Relaxed structures from a DFT study of a free-standing (001) film of 6 cation layers cut from θ (C2/m) Al2O3; indexed on a 11.8 × 2.9 × 5.6 Å cell, at -2% biaxial strain, bare

They can include metastable forms, forms that only their symmetry keeps from distorting, and reference structures, such as a clean host or a free molecule. Many lattices were held, and may come from another functional. Learned potentials proposed many of the starting structures, and made any amorphous part.

A bulk crystal (Al2O3), relaxed in r2SCAN+rVV10 with the lattice of the film's plane held:
{"group": "C2/m", "cell": {"a": 11.536, "b": 2.846, "c": 5.673, "beta": 103.96}, "sites": [["Al", "4i", 0.0954, 0, 0.8012], ["Al", "4i", 0.1577, 0.5, 0.3194], ["O", "4i", 0.0064, 0.5, 0.7478], ["O", "4i", 0.1661, 0, 0.1118], ["O", "4i", 0.1716, 0, 0.5623]]}

A film (12 Al and 18 O atoms), relaxed in r2SCAN+rVV10:
30
Lattice="2.8456 0 0 1.4228 5.768 0 0 0 29.2" pbc="T T F"
O 2.667 2.979 7.009
O 0.224 0.163 7.308
Al 1.694 1.291 7.413
Al 1.376 3.91 7.976
O 1.389 2.138 8.94
O 2.834 4.253 9.27
Al 2.821 2.37 10.134
O 2.817 0.558 10.487
Al 2.818 5.359 10.715
O 1.4 2.881 11.254
O 2.82 5.036 12.455
Al 1.399 2.451 12.963
O 2.821 1.486 13.219
Al 1.397 5.444 13.584
O 1.398 3.645 14.281
O 2.82 5.635 14.92
Al 2.82 3.837 15.616
O 2.821 2.027 15.981
Al 1.399 1.061 16.238
O 1.397 4.244 16.746
O 1.4 0.632 17.946
Al 1.395 3.921 18.485
O 2.817 2.954 18.713
Al 2.821 1.143 19.066
O 1.411 5.027 19.93
O 1.389 1.375 20.26
Al 2.799 5.37 21.224
Al 1.693 2.222 21.787
O 3.068 3.35 21.892
O 2.667 0.534 22.191

A film (12 Al and 18 O atoms), relaxed in r2SCAN+rVV10:
30
Lattice="2.8456 0 0 1.4228 5.768 0 0 0 29.5" pbc="T T F"
O 1.428 3.141 7.024
O 2.852 0.391 7.458
Al 1.429 1.51 7.591
Al 1.429 4.429 8.158
O 1.429 1.938 9.291
O 2.852 4.404 9.317
Al 2.852 2.168 10.374
O 2.852 0.412 10.865
Al 2.852 5.196 11.015
O 1.429 2.944 11.463
O 2.852 4.967 12.779
Al 1.429 2.514 13.211
O 2.852 1.52 13.44
Al 1.429 5.467 13.872
O 1.429 3.653 14.583
O 2.852 5.668 15.195
Al 2.851 3.853 15.899
O 2.853 2.044 16.269
Al 1.43 1.081 16.525
O 1.428 4.276 17.028
O 1.431 0.656 18.235
Al 1.426 3.954 18.769
O 2.849 2.985 18.996
Al 2.852 1.174 19.353
O 1.442 5.056 20.218
O 1.42 1.407 20.546
Al 2.831 5.399 21.51
Al 1.721 2.252 22.074
O 3.096 3.38 22.18
O 2.698 0.565 22.476
